Relaxed structures: amorphous Si69Ti25B6 oxide

A learned potential made each cell by melting and quenching, and DFT then relaxed it at 0 K.

A cell of the glass, with its volume free (B2O65Si23Ti8), relaxed in r2SCAN+rVV10:
98
Lattice="10.9407 0 0 0 10.9407 0 0 0 10.9407" pbc="T T T"
O 3.756 9.497 0.099
O 9.736 9.583 0.226
Si 3.366 4.539 0.277
O 6.884 3.514 0.547
O 0.126 4.85 0.474
Si 10.814 6.388 0.874
O 5.39 7.666 1.101
O 3.171 3.152 1.157
Si 6.96 7.271 1.211
O 3.083 5.751 1.319
Si 4.479 8.966 1.438
Si 9.91 10.17 1.695
O 0.341 0.11 1.844
O 7.038 5.78 1.823
O 0.924 7.105 1.89
O 8.564 0.096 2.016
Si 7.25 4.189 1.973
O 9.572 6.44 1.951
O 7.53 8.428 2.232
O 5.35 10.144 2.173
O 8.734 3.606 2.325
Si 2.314 2.981 2.502
O 0.76 3.423 2.502
O 3.298 8.48 2.459
Ti 2.615 6.84 2.687
Ti 7.148 10.095 2.701
O 2.304 1.355 2.935
O 10.202 9.063 2.877
O 6.305 3.749 3.215
Si 0.841 0.588 3.292
Ti 10.114 3.158 3.373
Ti 10.221 7.349 3.397
O 3.008 3.74 3.693
O 10.622 1.486 3.958
O 5.063 1.639 3.994
O 3.704 6.195 4.025
O 0.872 6.506 4.319
Ti 3.677 0.588 4.352
O 7.603 9.931 4.417
O 1.479 10.518 4.415
O 8.812 7.44 4.542
Si 5.804 3.018 4.556
Si 3.469 4.808 4.808
O 9.827 4.107 4.856
O 6.139 7.927 5.002
O 4.228 9.93 4.977
Si 7.695 8.463 5.155
O 7.047 2.432 5.438
O 4.812 4.056 5.381
B 1.009 5.789 5.495
O 3.001 1.67 5.586
O 2.155 5.071 5.782
Si 4.979 8.733 5.822
Si 0.959 10.074 5.956
O 10.309 10.122 5.973
O 1.569 8.628 6.275
B 6.946 1.46 6.447
Si 9.629 4.592 6.399
O 10.855 5.762 6.41
O 3.912 7.693 6.471
O 8.198 5.276 6.707
O 8.047 8.76 6.705
O 7.951 0.631 6.774
O 1.696 0.077 7.036
O 5.702 9.514 7.039
O 5.706 1.396 7.053
Si 2.302 1.571 7.056
O 1.036 2.527 7.252
O 9.631 3.326 7.41
Si 2.664 8.158 7.408
Ti 9.174 10.343 7.44
O 6.573 7.053 7.84
Si 7.697 5.947 8.119
Si 6.675 8.685 8.088
O 3.406 1.929 8.153
Si 10.638 2.3 8.172
O 1.858 7.019 8.201
O 10.093 0.79 8.258
O 10.351 8.794 8.424
Si 4.95 1.531 8.47
Ti 0.045 6.937 8.491
O 3.163 9.268 8.471
O 9.004 6.75 8.63
O 0.091 5.159 8.845
O 7.908 9.535 8.897
O 7.125 4.843 9.166
O 5.713 2.646 9.319
O 4.855 0.212 9.361
O 5.619 8.686 9.392
Si 4.343 9.633 9.531
O 0.098 2.757 9.697
Ti 9.12 8.441 9.904
Si 0.667 4.242 10.006
O 2.28 4.376 10.039
Si 6.157 3.962 10.109
O 10.734 7.246 10.44
O 4.812 4.754 10.559
O 7.814 7.453 10.804

A cell of the glass, with its volume free (B2O67Si23Ti9), relaxed in r2SCAN+rVV10:
101
Lattice="11.2822 0 0 0 11.2822 0 0 0 11.2822" pbc="T T T"
Ti 0.013 3.133 0.273
O 5.705 9.368 0.264
Si 10.536 7.783 0.388
O 4.482 4.187 0.516
O 6.816 2.862 0.634
Ti 1.829 5.681 0.889
O 0.305 6.656 0.88
O 1.392 3.947 1.052
O 10.157 2.42 1.493
O 9.821 8.505 1.622
O 7.266 7.827 1.744
Si 5.933 8.778 1.744
Ti 5.616 3.602 1.933
O 4.712 7.859 2.214
O 2.778 6.188 2.317
O 8.697 0.402 2.405
Si 8.66 7.889 2.559
O 4.469 2.344 2.673
O 5.207 5.233 2.724
O 6.183 10.049 2.727
Si 9.814 1.524 2.803
O 9.133 6.386 2.969
Si 4.25 6.498 2.971
O 7.189 3.786 3.144
O 11.161 0.731 3.222
O 0.063 4.83 3.538
Ti 7.752 10.581 3.464
O 2.463 0.634 3.615
O 2.083 3.204 3.567
Si 3.238 2.064 3.692
O 8.526 8.949 3.779
Si 10.296 5.968 4.013
O 9.295 2.416 4.071
O 1.006 9.781 4.127
Si 1.017 0.127 4.188
O 11.099 7.309 4.396
Si 1.134 4.075 4.521
Ti 7.964 3.545 4.633
O 4.166 6.785 4.571
O 7.773 0.134 5.033
Si 0.587 8.56 5.106
O 3.786 2.187 5.215
O 9.459 5.134 5.179
O 1.967 5.221 5.3
O 6.607 2.613 5.483
O 0.687 0.635 5.71
O 0.41 3.211 5.681
O 1.889 7.936 5.842
O 7.042 5.42 5.899
Ti 2.99 6.501 5.96
O 10.827 9.222 6.145
Ti 5.048 2.833 6.275
O 4.804 4.698 6.36
B 5.785 5.641 6.411
Si 7.533 11.09 6.591
Si 0.436 1.924 6.673
O 9.18 7.272 6.728
Ti 8.671 5.545 6.811
O 5.962 10.818 6.788
O 8.32 9.742 6.949
O 8.517 3.669 7.148
O 5.543 6.813 7.105
Si 9.593 8.797 7.081
O 7.963 1.032 7.541
O 10.376 1.922 7.606
O 4.933 1.77 7.74
O 1.654 1.992 7.726
O 3.558 10.725 7.716
O 2.948 6.165 7.8
Si 5.006 0.172 7.918
Si 8.835 2.307 7.991
O 0.718 4.939 8.585
O 10.104 8.937 8.603
O 9.67 5.467 8.699
O 7.505 6.529 8.746
Si 5.911 7.01 8.684
O 1.211 10.088 8.797
Si 1.833 6.111 8.93
O 0.955 7.46 8.942
O 5.832 8.56 9.047
Si 2.715 10.565 9.098
Si 2.06 2.118 9.288
B 10.832 4.913 9.263
Si 0.277 8.877 9.28
O 3.054 3.366 9.435
O 5.538 11.066 9.427
O 5.975 3.589 9.53
O 8.459 2.587 9.573
O 5.06 6.136 9.697
O 2.744 0.736 9.8
Si 8.589 6.023 9.87
O 3.521 9.501 10.043
Ti 4.424 4.421 10.072
Si 5.158 9.615 10.071
O 0.719 2.18 10.226
O 2.467 5.848 10.421
Si 7.295 3.382 10.463
O 10.656 4.519 10.538
O 9.356 7.119 10.742
O 7.932 4.877 10.752
O 0.039 8.942 10.872

A cell of the glass, with its volume free (B2O65Si23Ti8), relaxed in r2SCAN+rVV10:
98
Lattice="11.114 0 0 0 11.114 0 0 0 11.114" pbc="T T T"
O 8.006 0.82 0.06
O 3.529 10.674 0.081
O 10.222 6.033 0.271
Si 4.275 9.307 0.439
Ti 3.032 6.476 0.513
O 8.472 4.077 0.624
O 3.031 8.287 0.807
B 8.991 8.811 0.754
Si 2.508 1.938 0.869
O 4.123 1.934 0.978
O 2.025 3.493 0.967
Si 5.339 2.946 1.147
O 7.697 8.637 1.155
Si 9.628 4.996 1.354
O 4.708 4.376 1.59
O 10.015 9.189 1.571
O 5.251 9.553 1.682
Ti 7.853 1.188 1.825
O 10.842 4.108 1.941
O 1.768 5.936 1.959
O 1.851 1.156 2.129
O 6.497 2.375 2.111
Si 1.3 4.392 2.12
Si 6.738 9.332 2.25
O 9.471 1.678 2.435
O 4.122 6.711 2.36
O 8.996 5.74 2.639
O 7.391 10.772 2.63
Si 4.942 5.403 2.836
O 6.514 5.483 3.035
Si 10.501 9.204 3.12
O 0.848 8.49 3.19
Ti 2.453 7.613 3.266
O 6.71 8.378 3.539
O 1.797 3.969 3.627
O 10.544 10.731 3.639
Si 7.919 5.412 3.811
Si 10.047 1.134 3.871
Ti 1.925 1.458 3.921
O 9.392 8.445 4.015
O 3.515 8.855 4.06
O 3.585 2.207 4.168
O 4.298 4.845 4.204
O 0.214 1.935 4.427
O 8.199 3.955 4.46
O 2.236 6.411 4.582
Si 7.915 8.16 4.607
O 4.903 0.033 4.734
O 6.211 2.256 4.733
Si 2.741 4.86 4.664
O 8.734 1.342 4.836
O 2.291 11.036 4.794
O 7.931 6.566 4.95
Si 3.651 10.147 5.024
Si 4.784 1.622 5.096
Si 7.717 2.568 5.163
O 7.564 9.204 5.785
O 2.694 4.299 6.156
O 10.212 10.428 6.486
O 4.357 1.998 6.631
O 3.918 9.739 6.57
O 7.691 2.717 6.764
Ti 8.578 9.974 7.066
O 1.462 9.584 7.211
O 10.092 3.441 7.476
Ti 3.666 3.485 7.461
O 7.778 5.163 7.578
Si 0.282 10.633 7.601
O 0.638 1.077 7.722
Si 8.533 3.723 7.687
Si 2.946 9.553 7.834
O 5.168 4.502 8.019
O 8.903 8.497 8.011
O 8.205 0.218 8.282
O 5.822 7.056 8.274
Si 6.376 5.528 8.38
O 2.283 3.129 8.499
O 3.362 8.147 8.531
Ti 0.388 2.776 8.593
O 2.98 10.799 8.889
O 10.832 9.941 9.007
O 10.839 7.137 9.106
Si 10.017 8.524 9.193
O 8.136 3.147 9.26
Si 4.673 7.575 9.307
O 0.098 4.413 9.548
Ti 8.781 1.258 9.621
O 10.439 1.796 9.816
O 6.955 5.409 9.925
Si 0.135 5.912 10.098
B 2.871 0.152 10.16
O 4.298 6.355 10.322
O 5.154 8.789 10.284
O 2.149 1.274 10.524
Si 7.416 4.003 10.52
O 1.657 6.257 10.525
O 9.218 8.633 10.558
O 6.101 3.139 10.838

A cell of the glass, with its volume free (B2O65Si23Ti8), relaxed in r2SCAN+rVV10:
98
Lattice="11.126 0 0 0 11.126 0 0 0 11.126" pbc="T T T"
O 4.877 0.871 0.205
Ti 0.211 0.553 0.381
O 7.407 0.78 0.45
Si 6.187 1.804 0.362
O 6.362 7.648 0.443
Si 3.421 0.591 0.792
Si 7.906 8.022 0.827
O 8.369 9.569 0.847
Si 5.653 6.255 0.888
O 3.16 4.514 1.407
O 6.812 5.223 1.393
O 0.765 10.26 1.419
Si 8.36 11.088 1.421
O 9.771 0.782 1.567
O 3.348 10.268 1.568
O 6.132 2.747 1.698
O 3.087 1.772 1.841
O 0.691 2.176 1.819
O 4.546 6.6 2.043
O 8.678 3.287 2.096
Si 7.169 3.888 2.247
O 8.046 7.49 2.342
B 1.971 2.33 2.376
Si 1.984 10.009 2.423
Si 3.297 5.677 2.533
O 1.834 6.358 2.468
O 10.578 7.57 2.795
Ti 10.179 2.555 2.873
O 7.703 11.069 2.916
O 1.798 8.707 3.35
Si 0.941 7.325 3.389
O 2.09 2.987 3.544
Si 9.132 7.548 3.518
O 2.019 0.074 3.554
O 10.692 4.062 3.727
O 7.006 4.284 3.829
O 3.606 5.153 4.029
O 10.056 1.573 4.446
O 8.852 6.19 4.419
O 8.88 8.88 4.413
O 5.922 9.259 4.365
Ti 7.528 10.115 4.41
O 6.223 6.672 4.615
Si 7.355 5.537 4.795
O 0.643 6.678 4.839
Ti 2.901 3.764 4.963
Si 1.903 0.167 5.11
Ti 11.026 5.024 5.242
Si 5.763 8.006 5.393
O 0.255 11.102 5.572
B 10.37 1.113 5.683
O 2.517 1.529 5.684
O 7.531 0.11 5.838
O 1.439 4.307 5.826
O 4.296 7.868 6.073
O 2.296 10.076 6.115
O 4.965 0.661 6.211
O 4.173 3.241 6.222
O 7.394 5.154 6.358
O 9.898 4.631 6.608
O 6.853 8.331 6.584
Si 3.848 1.732 6.681
Si 6.416 0.512 6.944
O 10.043 1.434 6.912
O 0.171 8.592 6.877
Si 0.831 10.055 6.874
Si 8.582 5.017 7.463
O 6.67 1.943 7.631
O 3.371 5.797 7.835
Ti 3.795 7.551 7.792
O 0.764 6.109 8.016
Si 6.626 8.881 8.111
O 6.327 10.472 8.065
O 3.379 1.411 8.183
Si 0.657 7.718 8.196
O 0.66 10.941 8.156
O 8.859 6.374 8.29
O 1.755 3.618 8.382
O 2.191 8.255 8.422
Si 2.013 5.193 8.547
O 8.105 3.956 8.56
O 5.304 8.091 8.667
Ti 10.373 0.963 8.839
Si 7.485 2.518 8.911
O 7.992 8.696 8.954
O 8.688 1.51 9.238
O 10.64 8.033 9.286
Ti 2.275 2.171 9.412
Si 9.087 7.557 9.355
O 0.334 1.978 9.885
O 6.461 2.689 10.16
O 2.265 5.468 10.151
O 10.36 10.883 10.293
O 3.453 3.164 10.37
O 2.223 0.685 10.807
O 4.835 5.524 10.799
O 8.83 7.196 10.907
Si 3.447 4.676 10.95

A cell of the glass, with its volume free (B2O67Si23Ti9), relaxed in r2SCAN+rVV10:
101
Lattice="11.4556 0 0 0 11.4556 0 0 0 11.4556" pbc="T T T"
Si 2.16 6.477 0.513
O 11.121 1.287 0.822
O 3.588 10.417 0.77
O 2.546 7.993 0.888
Si 3.394 0.536 0.996
O 7.143 10.47 1.003
O 7.168 7.826 1.107
O 1.363 3.271 1.462
O 4.672 1.106 1.84
Si 0.797 1.803 1.845
O 2.06 0.801 1.915
O 2.269 5.664 1.894
Si 6.931 9.189 1.987
Si 2.317 4.162 2.437
O 5.393 9.177 2.441
O 3.803 3.532 2.456
O 6.378 3.015 2.615
Si 4.889 2.381 2.807
O 8.958 3.195 3.088
O 11.434 1.987 3.241
O 7.959 9.35 3.218
O 9.279 0.513 3.252
Si 9.877 1.967 3.641
Si 7.475 3.697 3.581
O 7.226 5.316 3.632
O 1.677 4.142 3.912
Si 4.871 9.255 3.968
O 3.346 8.791 4.058
O 4.304 5.903 4.178
O 4.815 1.921 4.344
Ti 8.814 10.549 4.271
Ti 5.998 6.349 4.544
O 5.022 10.749 4.509
O 5.88 8.149 4.693
O 0.939 8.249 4.724
O 10.16 9.66 5.045
O 7.335 3.211 5.149
Si 4.447 0.636 5.269
O 9.874 2.134 5.279
O 10.024 7.056 5.268
Si 2.403 8.568 5.364
Si 1.406 4.333 5.474
Si 10.998 8.353 5.518
O 7.817 11.364 5.531
O 2.914 0.695 5.617
B 10.416 5.788 5.595
O 0.295 5.5 5.667
Si 3.8 5.91 5.784
O 9.441 4.858 5.867
O 3.036 7.262 6.13
O 0.842 3.021 6.182
O 2.845 4.677 6.157
O 5.398 5.83 6.276
Si 11.053 2.046 6.424
O 2.39 9.764 6.394
O 5.44 0.651 6.579
Ti 8.395 3.577 6.558
O 0.146 0.597 6.667
Si 6.948 0.207 6.85
O 11.391 8.368 7.078
Ti 1.902 11.417 7.126
O 10.076 2.801 7.573
O 7.59 1.519 7.67
O 7.349 4.545 7.671
O 7.043 10.302 7.745
O 6.846 7.59 7.784
O 3.073 1.095 8.186
Ti 6.173 5.893 8.221
Si 7.611 8.902 8.312
O 9.205 8.854 8.254
O 4.35 5.749 8.522
Si 10.719 8.282 8.539
O 1.287 10.7 8.601
O 1.614 5.801 8.875
O 10.583 6.717 9.019
Si 7.107 1.953 9.221
O 5.611 2.488 9.253
Ti 3.77 2.059 9.435
Ti 10.105 2.909 9.431
O 2.976 3.675 9.421
Si 3.073 5.277 9.408
O 0.073 8.995 9.689
O 10.866 1.349 9.759
O 8.315 2.896 9.774
Si 0.255 5.832 9.782
B 1.207 9.934 9.793
O 11.042 4.345 9.928
O 6.552 6.148 10.022
O 7.336 9.021 9.973
O 2.472 9.257 10.035
O 7.159 0.57 10.086
O 3.253 5.86 10.921
Ti 6.345 7.659 10.949
Ti 7.917 10.656 10.885
O 0.896 10.833 10.946
Si 11.066 0.291 10.999
O 4.758 8.406 10.999
O 3.367 1.326 11.05
O 9.655 10.903 11.071
O 0.688 6.331 11.272
Si 3.282 9.078 11.386

A cell of the glass, with its volume free (B2O65Si23Ti8), relaxed in r2SCAN+rVV10:
98
Lattice="11.3489 0 0 0 11.3489 0 0 0 11.3489" pbc="T T T"
Si 1.588 10.209 0.079
O 0.675 6.08 0.163
O 9.21 8.76 0.18
O 3.522 3.896 0.399
O 0.636 0.11 0.635
O 3.01 10.994 0.761
Si 10.561 0.775 0.924
O 1.977 8.823 0.894
O 4.798 1.545 1.049
O 9.398 10.994 1.014
B 8.982 9.73 1.121
Ti 8.64 6.784 1.517
O 6.657 7.144 1.482
Ti 4.316 3.079 1.765
Si 0.479 6.165 1.763
O 5.773 4.074 1.962
O 10.424 6.911 2.012
O 4.108 7.611 2.106
Si 2.604 8.23 2.237
O 8.199 9.268 2.174
O 10.563 1.492 2.377
O 0.583 4.608 2.355
O 8.45 5.298 2.565
O 1.667 6.937 2.569
Si 5.633 7.793 2.561
B 7.074 10.011 2.564
O 7.164 11.346 2.682
O 5.898 9.386 2.752
Ti 7.245 4.093 3.035
O 7.792 2.391 3.285
O 3.086 2.774 3.378
O 2.662 9.338 3.423
O 0.779 11.196 3.627
Si 6.863 1.154 3.749
Ti 1.344 3.672 3.68
Si 11.053 1.027 3.833
O 5.292 1.607 3.768
O 6.079 7.139 3.97
Si 2.03 10.487 4.355
Si 3.868 1.767 4.547
O 0.416 2.355 4.468
O 6.538 4.574 4.611
O 3.101 0.347 4.665
O 9.873 0.477 4.771
O 4.164 5.68 4.772
O 1.686 4.834 4.947
Si 5.751 5.94 4.995
O 7.283 0.655 5.226
Si 2.809 5.789 5.638
O 2.281 7.293 5.676
O 1.418 9.742 5.666
Si 8.762 0.719 5.907
O 4.082 2.586 5.911
O 6.242 6.28 6.481
Si 1.404 8.361 6.512
O 8.99 2.175 6.582
O 11.305 7.733 6.854
O 8.826 10.924 7.048
O 3.143 5.182 7.091
O 9.288 6.135 7.387
Ti 3.713 3.53 7.516
Ti 7.541 5.671 7.646
O 2.863 11.257 7.678
O 7.463 3.855 7.924
O 2.134 8.643 7.923
O 2.254 2.684 7.95
Si 8.524 2.647 8.075
Si 10.527 6.944 8.057
Si 2.956 9.872 8.533
Si 8.282 11.068 8.578
O 7.953 1.303 8.814
O 4.455 9.362 8.802
O 6.929 10.221 8.752
Ti 2.147 1.117 8.898
O 9.799 3.172 8.913
O 0.201 5.972 8.861
O 4.535 3.829 9.141
O 7.029 6.514 9.077
O 9.92 8.01 9.107
O 0.366 1.311 9.242
O 9.418 10.528 9.585
Si 5.714 9.799 9.723
Si 10.904 2.548 9.912
O 2.566 5.417 9.864
O 2.234 10.456 9.871
Si 0.973 5.316 10.123
O 3.344 1.472 10.204
Si 10.125 9.185 10.18
O 0.552 3.759 10.302
Si 3.933 4.722 10.37
O 6.161 8.566 10.657
O 0.248 9.402 10.671
O 5.299 11.052 10.654
O 5.043 5.803 10.834
Ti 6.543 6.796 10.812
O 10.175 1.941 11.229
Si 4.077 0.531 11.329
O 8.319 6.132 11.294
